Relaxed structures from a DFT study of these cases:
- tricarbonyl(2,3-dimethylbutadiene)ruthenium adsorbed on a full inhibitor layer of butylphosphonic acid (bound by BuPO3H2 → PC4H10O3* + ½ H2; 5.7 per nm²) on bare Ru(0001)
- the reaction Ru(dmbd)(CO)3 → Ru(dmbd)(CO)2* + CO* (Ru(dmbd)(CO)3 = tricarbonyl(2,3-dimethylbutadiene)ruthenium) at a full inhibitor layer of butylphosphonic acid (bound by BuPO3H2 → PC4H10O3* + ½ H2; 5.7 per nm²) on bare Ru(0001)
- the reaction [C4H11O3P]* + Ru(dmbd)(CO)3 → [C4H11O3P]Ru(dmbd)(CO)2* + CO (Ru(dmbd)(CO)3 = tricarbonyl(2,3-dimethylbutadiene)ruthenium) at a full inhibitor layer of butylphosphonic acid (bound by BuPO3H2 → PC4H10O3* + ½ H2; 5.7 per nm²) on bare Ru(0001)
- the reaction Ru(dmbd)(CO)3 → C9H9O3Ru* + H* (by C-H scission; Ru(dmbd)(CO)3 = tricarbonyl(2,3-dimethylbutadiene)ruthenium) at a full inhibitor layer of butylphosphonic acid (bound by BuPO3H2 → PC4H10O3* + ½ H2; 5.7 per nm²) on bare Ru(0001)
- tricarbonyl(2,3-dimethylbutadiene)ruthenium adsorbed on a full inhibitor layer of butylphosphonic acid (bound by BuPO3H2 → PC4H10O3* + ½ H2; 5.7 per nm²), less one molecule per cell, on bare Ru(0001)
- the reaction [C4H11O3P]* + Ru(dmbd)(CO)3 → [C4H11O3P]Ru(dmbd)(CO)2* + CO (Ru(dmbd)(CO)3 = tricarbonyl(2,3-dimethylbutadiene)ruthenium) at a full inhibitor layer of butylphosphonic acid (bound by BuPO3H2 → PC4H10O3* + ½ H2; 5.7 per nm²), less one molecule per cell, on bare Ru(0001)
- the reaction Ru(dmbd)(CO)3 → Ru(dmbd)(CO)2* + CO* (Ru(dmbd)(CO)3 = tricarbonyl(2,3-dimethylbutadiene)ruthenium) at a full inhibitor layer of butylphosphonic acid (bound by BuPO3H2 → PC4H10O3* + ½ H2; 5.7 per nm²), less one molecule per cell, on bare Ru(0001)
- the reaction Ru(dmbd)(CO)3 → C9H9O3Ru* + H* (by C-H scission; Ru(dmbd)(CO)3 = tricarbonyl(2,3-dimethylbutadiene)ruthenium) at a full inhibitor layer of butylphosphonic acid (bound by BuPO3H2 → PC4H10O3* + ½ H2; 5.7 per nm²), less one molecule per cell, on bare Ru(0001)

They can include metastable forms and reference structures, such as a clean host or a free molecule. Learned potentials proposed many of the starting structures, and made any amorphous part.

A slab (C45H100O30P9Ru101), relaxed in r2SCAN+rVV10 with the first 50 atoms held:
285
Lattice="13.485 0 0 -6.7425 11.6784 0 0 0 35" pbc="T T F"
Ru 0 1.557 6
Ru 2.697 1.557 6
Ru 5.394 1.557 6
Ru 8.091 1.557 6
Ru 10.788 1.557 6
Ru -1.349 3.893 6
Ru 1.348 3.893 6
Ru 4.045 3.893 6
Ru 6.742 3.893 6
Ru 9.439 3.893 6
Ru -2.697 6.229 6
Ru 0 6.229 6
Ru 2.697 6.229 6
Ru 5.394 6.229 6
Ru 8.091 6.229 6
Ru -4.046 8.564 6
Ru -1.349 8.564 6
Ru 1.348 8.564 6
Ru 4.045 8.564 6
Ru 6.742 8.564 6
Ru -5.394 10.9 6
Ru -2.697 10.9 6
Ru 0 10.9 6
Ru 2.697 10.9 6
Ru 5.394 10.9 6
Ru 1.348 0.779 8.126
Ru 4.045 0.779 8.126
Ru 6.742 0.779 8.126
Ru 9.439 0.779 8.126
Ru 12.136 0.779 8.126
Ru 0 3.114 8.126
Ru 2.697 3.114 8.126
Ru 5.394 3.114 8.126
Ru 8.091 3.114 8.126
Ru 10.788 3.114 8.126
Ru -1.349 5.45 8.126
Ru 1.348 5.45 8.126
Ru 4.045 5.45 8.126
Ru 6.742 5.45 8.126
Ru 9.439 5.45 8.126
Ru -2.697 7.786 8.126
Ru 0 7.786 8.126
Ru 2.697 7.786 8.126
Ru 5.394 7.786 8.126
Ru 8.091 7.786 8.126
Ru -4.046 10.121 8.126
Ru -1.349 10.121 8.126
Ru 1.348 10.121 8.126
Ru 4.045 10.121 8.126
Ru 6.742 10.121 8.126
Ru 5.399 1.552 10.242
Ru 10.786 1.555 10.244
Ru 4.04 3.897 10.25
Ru 5.393 6.23 10.248
Ru 0.004 1.562 10.257
Ru 2.699 1.558 10.251
Ru 8.09 1.561 10.258
Ru -1.35 3.889 10.267
Ru 1.343 3.899 10.262
Ru 6.753 3.892 10.254
Ru 9.428 3.892 10.272
Ru -2.702 6.226 10.267
Ru -0.001 6.225 10.264
Ru 2.689 6.233 10.266
Ru 8.092 6.233 10.257
Ru -4.048 8.561 10.257
Ru -1.346 8.563 10.256
Ru 1.351 8.559 10.267
Ru 4.045 8.563 10.259
Ru 6.742 8.565 10.257
Ru -5.394 10.9 10.26
Ru -2.69 10.895 10.254
Ru 0.009 10.895 10.257
Ru 2.705 10.886 10.258
Ru 5.395 10.898 10.26
Ru 9.435 0.749 12.265
Ru 1.365 0.783 12.296
Ru 4.064 0.781 12.271
Ru 6.732 0.767 12.283
Ru 12.128 0.797 12.268
Ru -0.001 3.111 12.311
Ru 2.691 3.114 12.277
Ru 5.388 3.11 12.254
Ru 8.076 3.087 12.331
Ru 10.771 3.096 12.287
Ru -1.363 5.447 12.302
Ru 6.737 5.444 12.276
Ru 1.349 5.466 12.307
Ru 4.046 5.466 12.293
Ru 9.422 5.457 12.303
Ru -2.695 7.788 12.285
Ru -0.004 7.772 12.287
Ru 2.719 7.803 12.319
Ru 5.397 7.782 12.253
Ru 8.075 7.794 12.3
Ru -4.035 10.124 12.282
Ru -1.315 10.127 12.291
Ru 1.374 10.105 12.285
Ru 4.066 10.094 12.32
Ru 6.745 10.12 12.299
O 9.301 0.594 14.316
O 12.046 0.807 14.326
O 4.072 0.787 14.372
O 2.638 3.142 14.399
O 10.681 3.099 14.373
O 5.218 3.208 14.433
O 6.647 5.271 14.354
O 1.384 5.388 14.443
O 9.451 5.399 14.445
O -0.16 7.698 14.374
O 8.131 7.936 14.395
O -3.926 10.207 14.43
O 1.53 0.635 14.495
O 7.993 2.823 14.529
O 0.087 3.264 14.485
O 4.12 5.486 14.543
O -2.614 8.054 14.512
O 4.322 10.05 14.5
O -1.12 10.092 14.464
O 6.774 0.693 14.561
H 4.286 2.88 14.585
H -0.836 4.461 14.648
O 3.059 7.746 14.588
H -3.293 8.8 14.603
O 6.733 10.442 14.582
H -6.04 11.258 14.585
O -1.536 5.221 14.653
H 3.458 6.82 14.723
H -0.177 11.414 14.758
P 1.423 3.92 14.902
P 5.376 4.73 14.947
P 5.318 11.109 14.93
P -3.848 11.673 14.894
P 8.176 1.384 14.951
P 10.551 4.486 14.952
P -1.171 8.651 14.951
H 5.487 8.486 15.089
O 1.567 9.603 15.503
H 8.223 5.783 15.607
H 1.21 6.536 15.601
O 5.885 7.78 15.646
P 7.468 7.724 15.7
P 2.289 8.363 15.846
O 7.84 6.344 16.343
H -0.927 1.733 16.449
O 1.463 7.122 16.375
C 8.523 1.151 16.707
C 1.52 3.914 16.698
H 6.64 4.189 16.748
C 10.32 4.289 16.727
C 5.576 4.431 16.707
H 7.695 9.85 16.67
C 5.244 11.359 16.716
C -3.77 11.637 16.698
H 8.556 0.059 16.808
H 9.565 1.489 16.755
H 3.403 2.071 16.838
H 9.281 3.948 16.812
C -1.257 8.582 16.752
H 5.052 3.492 16.911
H 4.175 11.416 16.946
H 1.648 2.872 16.997
H 10.943 3.444 17.034
H 2.437 4.453 16.959
H 0.051 5.467 17.019
H -2.307 8.375 16.985
H -4.401 8.822 16.963
C 7.991 8.85 16.979
H 4.243 9.153 16.982
H -3.262 10.715 16.991
H -4.801 11.526 17.038
H -0.696 7.694 17.051
C 12.695 0.949 17.2
H -0.54 3.832 17.21
H 5.627 10.472 17.226
H -1.273 10.701 17.186
H 0.289 0.775 17.251
H -3.52 6.339 17.281
C 3.391 8.542 17.252
H 4.687 1.05 17.418
C 3.598 1.157 17.403
C 0.307 4.486 17.419
H 0.279 9.945 17.397
H 5.512 6.455 17.486
H 3.764 7.544 17.483
C -2.931 5.49 17.633
H -1.884 5.793 17.587
C -0.788 9.791 17.553
H 7.547 2.839 17.652
C 7.733 1.783 17.848
C 5.243 5.447 17.79
H 6.752 1.307 17.943
H 4.162 5.449 17.967
H 2.548 10.204 18.346
H 11.117 1.686 18.417
C 7.476 8.526 18.379
H 6.38 8.592 18.4
H 1.651 8.712 18.538
C 2.663 9.12 18.47
C 12.167 1.42 18.553
H 7.725 7.492 18.641
C 3.049 1.288 18.823
H 1.959 1.409 18.764
H -0.806 2.342 18.841
H 2.335 5.777 18.807
C 0.518 4.587 18.929
H 7.048 5.251 18.904
H 9.441 2.229 19.046
C -1.098 9.589 19.032
H 3.503 3.391 19.088
H 9.124 4.882 19.116
C 5.979 5.078 19.073
C 10.178 5.182 19.076
H -5.646 10.508 19.111
C 8.514 1.661 19.158
H 5.872 4.005 19.242
H 0.892 6.704 19.171
H -2.17 9.39 19.152
H 8.819 0.617 19.297
H 0.959 3.648 19.283
H 3.213 0.344 19.358
H 10.75 4.31 19.42
H -0.453 4.674 19.426
C 1.395 5.753 19.36
H -0.592 8.681 19.384
H -4.325 9.4 19.379
C -5.418 9.48 19.409
H 5.09 11.131 19.418
C 3.647 2.441 19.61
H -1.227 11.673 19.588
C 12.266 0.417 19.693
H -3.634 7.236 19.67
H 4.434 9.135 19.694
H 4.721 2.301 19.752
C 3.388 8.816 19.774
H 0.374 10.97 19.805
H 3.416 7.732 19.91
C -0.695 10.77 19.896
H 13.303 0.246 19.99
C -3.062 6.365 19.999
H -2.008 6.651 19.996
H 5.637 6.909 20.189
H 7.616 3.238 20.346
C 5.512 5.831 20.307
C 7.8 2.164 20.404
H 1.631 5.697 20.426
H 4.453 5.639 20.502
H 11.73 0.778 20.574
H 6.84 1.667 20.553
H 3.195 2.536 20.601
C 7.572 9.222 20.824
H 6.487 9.337 20.889
H 2.734 10.558 20.893
H -3.347 6.152 21.032
C 2.735 9.468 20.984
H -0.913 10.594 20.952
H 7.818 8.207 21.145
H 1.697 9.143 21.088
H 0.292 2.758 21.201
H -1.397 3.418 21.161
H 6.071 5.525 21.195
H 8.406 1.984 21.295
H -5.461 9.916 21.536
C -0.571 3.078 21.775
H 3.256 9.211 21.909
O -0.318 7.157 22.044
H 10.69 4.161 22.334
C -0.314 6.137 22.565
H 0.936 1.15 22.828
H 12.927 0.235 22.965
C -0.829 2.347 22.986
C -0.033 1.124 23.328
O 2.708 3.995 23.446
C 10.997 4.078 23.37
C 1.577 4.182 23.488
Ru -0.312 4.45 23.471
C 11.64 2.878 23.831
H 10.331 4.568 24.071
H 0.132 1.002 24.397
H 10.539 1.484 25.003
C 11.284 2.27 25.154
C -0.357 5.131 25.258
H 12.138 1.827 25.663
H 10.84 3.018 25.811
O -0.412 5.524 26.333

A slab (C45H100O30P9Ru101), relaxed in r2SCAN+rVV10 with the first 50 atoms held:
285
Lattice="13.485 0 0 -6.7425 11.6784 0 0 0 35" pbc="T T F"
Ru 0 1.557 6
Ru 2.697 1.557 6
Ru 5.394 1.557 6
Ru 8.091 1.557 6
Ru 10.788 1.557 6
Ru -1.349 3.893 6
Ru 1.348 3.893 6
Ru 4.045 3.893 6
Ru 6.742 3.893 6
Ru 9.439 3.893 6
Ru -2.697 6.229 6
Ru 0 6.229 6
Ru 2.697 6.229 6
Ru 5.394 6.229 6
Ru 8.091 6.229 6
Ru -4.046 8.564 6
Ru -1.349 8.564 6
Ru 1.348 8.564 6
Ru 4.045 8.564 6
Ru 6.742 8.564 6
Ru -5.394 10.9 6
Ru -2.697 10.9 6
Ru 0 10.9 6
Ru 2.697 10.9 6
Ru 5.394 10.9 6
Ru 1.348 0.779 8.126
Ru 4.045 0.779 8.126
Ru 6.742 0.779 8.126
Ru 9.439 0.779 8.126
Ru 12.136 0.779 8.126
Ru 0 3.114 8.126
Ru 2.697 3.114 8.126
Ru 5.394 3.114 8.126
Ru 8.091 3.114 8.126
Ru 10.788 3.114 8.126
Ru -1.349 5.45 8.126
Ru 1.348 5.45 8.126
Ru 4.045 5.45 8.126
Ru 6.742 5.45 8.126
Ru 9.439 5.45 8.126
Ru -2.697 7.786 8.126
Ru 0 7.786 8.126
Ru 2.697 7.786 8.126
Ru 5.394 7.786 8.126
Ru 8.091 7.786 8.126
Ru -4.046 10.121 8.126
Ru -1.349 10.121 8.126
Ru 1.348 10.121 8.126
Ru 4.045 10.121 8.126
Ru 6.742 10.121 8.126
Ru 0.003 1.561 10.249
Ru 2.701 1.559 10.247
Ru 5.4 1.554 10.245
Ru 10.784 1.551 10.241
Ru 8.091 1.561 10.259
Ru -1.347 3.899 10.261
Ru 1.345 3.901 10.257
Ru 4.042 3.898 10.251
Ru 6.753 3.893 10.259
Ru 9.423 3.895 10.263
Ru -2.699 6.224 10.269
Ru -0.001 6.223 10.264
Ru 2.689 6.232 10.268
Ru 5.395 6.229 10.253
Ru 8.089 6.233 10.26
Ru -4.05 8.559 10.259
Ru -1.347 8.564 10.254
Ru 1.353 8.561 10.267
Ru 4.046 8.564 10.261
Ru 6.743 8.567 10.263
Ru -5.395 10.896 10.261
Ru -2.691 10.895 10.252
Ru 0.012 10.896 10.261
Ru 2.705 10.887 10.263
Ru 5.396 10.894 10.261
Ru 1.364 0.787 12.281
Ru 4.062 0.782 12.266
Ru 6.737 0.772 12.285
Ru 9.439 0.753 12.268
Ru 12.129 0.795 12.26
Ru -0.001 3.106 12.292
Ru 2.689 3.113 12.274
Ru 5.385 3.109 12.263
Ru 8.082 3.09 12.33
Ru 10.777 3.105 12.264
Ru 6.737 5.442 12.291
Ru 9.419 5.444 12.295
Ru -1.358 5.452 12.323
Ru 1.34 5.457 12.315
Ru 4.042 5.465 12.292
Ru -2.694 7.787 12.286
Ru -0.004 7.775 12.279
Ru 2.723 7.801 12.315
Ru 5.4 7.783 12.258
Ru 8.076 7.793 12.308
Ru -4.037 10.121 12.28
Ru -1.319 10.131 12.286
Ru 1.374 10.1 12.297
Ru 4.066 10.099 12.326
Ru 6.749 10.126 12.316
O 9.332 0.624 14.329
O 12.05 0.826 14.325
O -0.152 7.729 14.347
O 4.071 0.788 14.37
O 0.065 3.099 14.426
O 2.599 3.128 14.385
O 1.314 5.323 14.445
O 6.631 5.253 14.4
O 9.424 5.301 14.398
O 8.143 7.913 14.413
O -1.146 10.116 14.449
O -3.931 10.191 14.433
O 8.037 2.847 14.522
O 5.172 3.211 14.461
O 10.852 3.186 14.46
O -1.502 5.443 14.514
O 4.096 5.496 14.523
O -2.606 8.055 14.523
O 4.292 10.095 14.506
O 1.552 0.622 14.558
O 6.797 0.715 14.575
H 4.216 2.922 14.58
H 11.779 2.859 14.611
O 3.098 7.771 14.564
H -3.292 8.789 14.615
O 6.729 10.45 14.566
H -5.905 11.487 14.609
H 3.484 6.84 14.718
H -0.136 11.431 14.758
P 1.325 3.846 14.877
P 10.721 4.743 14.936
P -1.162 8.672 14.933
P 5.351 11.109 14.917
P -3.794 11.632 14.92
P 8.201 1.411 14.952
P 5.334 4.731 14.963
H 5.472 8.58 15.044
O 1.497 9.589 15.3
H 1.246 6.501 15.548
O 5.846 7.839 15.575
H 7.863 5.721 15.668
P 7.424 7.76 15.696
P 2.247 8.4 15.761
O 1.496 7.121 16.304
H -0.474 1.607 16.449
O 7.73 6.383 16.394
H 7.66 9.89 16.622
C 8.546 1.219 16.712
H 9.605 1.505 16.744
C 1.47 3.795 16.671
H 9.501 4.022 16.74
C 5.448 4.492 16.741
C 10.493 4.489 16.702
C -1.213 8.631 16.738
C 5.258 11.396 16.698
C -3.654 11.576 16.712
H 8.52 0.135 16.878
H 3.388 2.03 16.853
H 2.468 4.207 16.861
H 6.504 4.257 16.885
H 4.21 11.665 16.861
H 1.503 2.74 16.954
H 4.913 3.561 16.95
H 11.203 3.716 17.007
H 0.144 5.466 17.017
H -0.69 7.721 17.038
H -2.268 8.473 16.989
H -4.467 8.843 17.011
C 7.925 8.896 16.976
H -3.075 10.685 16.958
H 4.226 8.417 17.147
H -1.036 10.767 17.074
H -4.656 11.391 17.096
C 12.901 0.839 17.22
C 3.215 8.817 17.23
H 3.291 9.903 17.205
H 5.425 10.462 17.237
H -3.544 6.493 17.264
H 0.42 0.445 17.397
C 3.669 1.127 17.399
H 4.762 1.088 17.36
H 5.262 6.562 17.366
C 0.447 4.545 17.514
C -0.688 9.831 17.524
H 0.4 9.872 17.462
H 7.764 3.028 17.592
H -0.457 3.943 17.62
C 5.019 5.566 17.734
C -2.938 5.672 17.655
H -1.913 6.037 17.737
C 7.815 1.96 17.822
H 6.781 1.612 17.909
H 3.93 5.54 17.851
H 11.476 2.049 18.266
H 6.25 8.756 18.338
C 7.338 8.617 18.357
C 12.378 1.477 18.508
H 1.473 8.443 18.482
C 2.562 8.369 18.544
H 7.504 7.571 18.629
H 2.772 7.311 18.714
C 3.183 1.22 18.843
H 2.088 1.307 18.838
H 2.003 5.321 18.755
H -0.371 2.207 18.863
C 1.011 4.878 18.891
H 9.015 4.867 18.914
H 9.558 2.215 19.031
C 10.028 5.27 19.031
H 6.768 5.57 18.963
H -2.24 9.74 19.009
C -1.143 9.744 18.978
C 8.56 1.779 19.144
H 3.549 3.335 19.117
C 5.703 5.335 19.079
H -0.033 6.747 19.089
H -5.698 10.57 19.136
H 8.722 0.709 19.318
H 5.658 4.273 19.328
H 4.607 11.415 19.292
H 5.845 0.163 19.447
H 3.405 0.278 19.36
H 10.638 4.441 19.415
H -0.836 8.777 19.395
H -4.45 9.385 19.425
C 7.948 9.525 19.419
H 1.176 3.955 19.464
C 12.052 0.501 19.626
C 3.783 2.386 19.606
H 2.761 10.238 19.573
H 4.871 2.298 19.652
C 0.146 5.844 19.677
H -4.139 7.211 19.687
C 3.029 9.187 19.739
H 4.124 9.167 19.799
C -0.607 10.867 19.848
H -0.822 5.408 19.925
H 0.484 10.841 19.89
C -3.475 6.416 20.03
H 5.118 7.213 19.994
H 6.206 11.672 19.987
H 7.724 3.471 20.217
C 5.099 6.143 20.215
H -2.484 6.854 20.159
C 7.882 2.399 20.356
H 4.058 5.855 20.381
H 11.597 1.016 20.475
H 6.909 1.943 20.549
H 3.411 2.444 20.631
H 0.624 6.148 20.61
C 7.39 9.266 20.81
H 6.31 9.429 20.839
H -0.982 10.8 20.871
H -0.648 3.29 20.966
H 9.659 6.092 21.014
H 1.334 8.731 21.01
H 7.574 8.234 21.118
C 2.426 8.705 21.051
H 5.637 5.987 21.152
H 8.49 2.266 21.254
H 2.724 7.675 21.263
H -5.636 9.923 21.553
H 11.225 3.676 21.713
H 0.725 1.582 21.86
C -1.228 3.385 21.877
H 2.744 9.325 21.893
O 2.386 4.547 22.349
H 13.072 0.436 22.554
O -1.311 7.328 22.618
C 0.11 1.379 22.738
C 1.342 4.568 22.826
C -0.888 2.48 22.943
C -0.966 6.295 22.973
H 10.372 4.031 23.463
H 0.767 1.236 23.595
Ru -0.42 4.556 23.559
C -1.507 2.734 24.201
C 11.09 3.864 24.256
H 10.735 4.149 25.24
C 0.176 5.028 25.313
H 11.591 1.052 25.446
C 12.263 1.915 25.424
H -0.2 1.542 25.459
H -1.409 2.497 26.326
O 0.509 5.282 26.38

A slab (C36H90O27P9Ru100), relaxed in r2SCAN+rVV10 with the first 50 atoms held:
262
Lattice="13.485 0 0 -6.7425 11.6784 0 0 0 30" pbc="T T F"
Ru 0 1.557 6
Ru 2.697 1.557 6
Ru 5.394 1.557 6
Ru 8.091 1.557 6
Ru 10.788 1.557 6
Ru -1.349 3.893 6
Ru 1.348 3.893 6
Ru 4.045 3.893 6
Ru 6.742 3.893 6
Ru 9.439 3.893 6
Ru -2.697 6.229 6
Ru 0 6.229 6
Ru 2.697 6.229 6
Ru 5.394 6.229 6
Ru 8.091 6.229 6
Ru -4.046 8.564 6
Ru -1.349 8.564 6
Ru 1.348 8.564 6
Ru 4.045 8.564 6
Ru 6.742 8.564 6
Ru -5.394 10.9 6
Ru -2.697 10.9 6
Ru 0 10.9 6
Ru 2.697 10.9 6
Ru 5.394 10.9 6
Ru 1.348 0.779 8.126
Ru 4.045 0.779 8.126
Ru 6.742 0.779 8.126
Ru 9.439 0.779 8.126
Ru 12.136 0.779 8.126
Ru 0 3.114 8.126
Ru 2.697 3.114 8.126
Ru 5.394 3.114 8.126
Ru 8.091 3.114 8.126
Ru 10.788 3.114 8.126
Ru -1.349 5.45 8.126
Ru 1.348 5.45 8.126
Ru 4.045 5.45 8.126
Ru 6.742 5.45 8.126
Ru 9.439 5.45 8.126
Ru -2.697 7.786 8.126
Ru 0 7.786 8.126
Ru 2.697 7.786 8.126
Ru 5.394 7.786 8.126
Ru 8.091 7.786 8.126
Ru -4.046 10.121 8.126
Ru -1.349 10.121 8.126
Ru 1.348 10.121 8.126
Ru 4.045 10.121 8.126
Ru 6.742 10.121 8.126
Ru 2.701 1.559 10.247
Ru 5.401 1.553 10.245
Ru 10.784 1.551 10.242
Ru 0.003 1.561 10.25
Ru 8.092 1.56 10.259
Ru -1.347 3.898 10.262
Ru 1.345 3.9 10.257
Ru 4.042 3.897 10.25
Ru 6.752 3.893 10.259
Ru 9.423 3.894 10.263
Ru -2.699 6.224 10.268
Ru -0.001 6.223 10.262
Ru 2.689 6.232 10.265
Ru 5.395 6.229 10.252
Ru 8.089 6.233 10.26
Ru -4.05 8.56 10.258
Ru -1.347 8.564 10.253
Ru 1.353 8.562 10.267
Ru 4.047 8.566 10.259
Ru 6.743 8.568 10.263
Ru -5.395 10.896 10.261
Ru -2.691 10.896 10.251
Ru 0.013 10.895 10.263
Ru 2.704 10.886 10.266
Ru 5.397 10.894 10.263
Ru 1.364 0.788 12.282
Ru 4.062 0.782 12.265
Ru 6.737 0.771 12.286
Ru 9.439 0.753 12.27
Ru 12.13 0.796 12.263
Ru -0.001 3.107 12.296
Ru 2.689 3.114 12.275
Ru 5.385 3.108 12.263
Ru 8.082 3.09 12.329
Ru 10.777 3.104 12.265
Ru 6.737 5.443 12.291
Ru 9.419 5.443 12.295
Ru -1.358 5.451 12.323
Ru 1.341 5.458 12.311
Ru 4.042 5.464 12.289
Ru -2.697 7.787 12.284
Ru -0.007 7.774 12.275
Ru 2.726 7.799 12.309
Ru 5.4 7.784 12.256
Ru 8.076 7.793 12.307
Ru -4.037 10.122 12.278
Ru -1.321 10.131 12.285
Ru 1.375 10.096 12.306
Ru 4.068 10.1 12.328
Ru 6.749 10.126 12.317
O 9.334 0.63 14.33
O 12.054 0.83 14.331
O -0.168 7.725 14.339
O 4.071 0.787 14.369
O 0.069 3.109 14.435
O 2.6 3.137 14.386
O 1.316 5.335 14.438
O 6.63 5.253 14.403
O 9.425 5.299 14.396
O 8.144 7.908 14.411
O -1.158 10.114 14.446
O -3.935 10.191 14.43
O 8.032 2.85 14.52
O 5.169 3.213 14.464
O 10.847 3.183 14.465
O -1.502 5.44 14.515
O 4.095 5.498 14.518
O 3.116 7.771 14.538
O -2.619 8.052 14.524
O 4.297 10.101 14.513
O 1.551 0.626 14.554
O 6.798 0.714 14.574
H 11.77 2.849 14.619
H 4.209 2.929 14.58
H -3.305 8.788 14.612
O 6.732 10.455 14.571
H -5.908 11.487 14.607
H 3.494 6.838 14.706
H -0.13 11.43 14.756
P 8.201 1.415 14.95
P 1.328 3.861 14.879
P 10.721 4.741 14.938
P -1.175 8.67 14.927
P 5.356 11.114 14.927
P -3.797 11.633 14.916
P 5.331 4.734 14.963
H 5.485 8.577 15.037
O 1.507 9.602 15.197
H 1.235 6.522 15.517
O 5.852 7.841 15.58
H 7.851 5.713 15.669
P 7.431 7.754 15.697
P 2.244 8.422 15.706
O 1.487 7.155 16.263
H -0.496 1.629 16.449
O 7.734 6.378 16.396
H 7.662 9.883 16.622
C 8.543 1.231 16.711
H 9.602 1.514 16.743
C 1.49 3.822 16.674
H 9.481 4.067 16.747
C 5.432 4.505 16.743
C 10.485 4.506 16.707
C -1.214 8.634 16.73
C 5.269 11.403 16.712
C -3.661 11.577 16.708
H 8.513 0.149 16.889
H 3.392 2.028 16.852
H 2.49 4.233 16.854
H 6.49 4.285 16.899
H 4.218 11.657 16.881
H 1.527 2.766 16.956
H 4.907 3.57 16.953
H 11.172 3.718 17.028
H -0.701 7.72 17.037
H -2.269 8.495 16.99
H -4.457 8.846 17.005
C 7.935 8.891 16.974
H -3.094 10.679 16.958
H 0.261 5.54 17.141
H 4.212 8.489 17.095
H -1.039 10.768 17.066
H -4.667 11.409 17.092
C 12.89 0.868 17.229
H -3.432 6.559 17.184
C 3.19 8.862 17.181
H 3.242 9.949 17.159
H 4.772 1.079 17.328
H 5.452 10.472 17.251
H 0.417 0.498 17.417
C 3.679 1.122 17.389
H 5.211 6.578 17.351
H 0.416 9.882 17.408
C 0.48 4.553 17.545
C -0.671 9.833 17.501
H 7.748 3.048 17.558
H -0.462 4.003 17.553
C -2.916 5.708 17.635
C 4.984 5.582 17.725
C 7.809 1.986 17.809
H 3.895 5.54 17.842
H -1.873 5.998 17.772
H 6.777 1.631 17.904
H 11.383 1.983 18.251
H 6.26 8.684 18.327
H 1.467 8.449 18.449
C 7.354 8.609 18.356
C 12.34 1.514 18.501
C 2.558 8.394 18.497
H 2.788 7.339 18.66
H 7.581 7.581 18.654
C 3.219 1.209 18.841
H -0.479 2.328 18.803
H 8.878 5.15 18.816
H 2.124 1.298 18.856
H 1.97 5.217 18.93
H 9.544 2.296 19.012
C 1.007 4.696 18.97
C 9.932 5.399 18.985
H 6.73 5.62 18.953
H -2.176 9.712 19.03
C -1.08 9.737 18.967
C 8.557 1.839 19.133
H 3.597 3.321 19.106
C 5.67 5.369 19.072
H -5.81 10.602 19.086
H 8.746 0.776 19.322
H 5.642 4.308 19.327
H 5.876 0.158 19.433
H 3.448 0.266 19.351
H 1.22 3.703 19.382
H 10.391 4.496 19.407
H -0.743 8.773 19.369
H -4.488 9.509 19.406
C 7.903 9.578 19.396
H 4.791 11.39 19.411
H -0.121 6.456 19.511
H 2.768 10.271 19.51
H 4.923 2.282 19.622
C 3.836 2.373 19.594
H -3.849 7.466 19.551
C 12.137 0.579 19.683
C 3.032 9.221 19.684
H 4.127 9.198 19.736
C -0.541 10.87 19.822
H 0.551 10.868 19.829
C 0.066 5.449 19.894
H -0.897 4.939 19.974
C -3.443 6.547 19.977
H 5.065 7.243 19.982
H 13.089 0.212 20.07
H 7.689 3.529 20.176
C 5.061 6.174 20.206
H -2.403 6.745 20.242
C 7.867 2.464 20.335
H 4.023 5.876 20.377
H 11.624 1.09 20.502
H 6.905 1.989 20.537
H 3.478 2.431 20.624
C 7.358 9.32 20.792
H 6.272 9.435 20.818
H 0.479 5.546 20.901
H 9.495 6.336 20.899
H -0.881 10.796 20.858
H 1.345 8.779 20.966
C 2.437 8.751 21.002
H 5.606 6.029 21.142
H 7.591 8.303 21.118
H 8.479 2.36 21.234
H 2.732 7.722 21.219
H -5.702 10.013 21.522
H 2.759 9.376 21.838
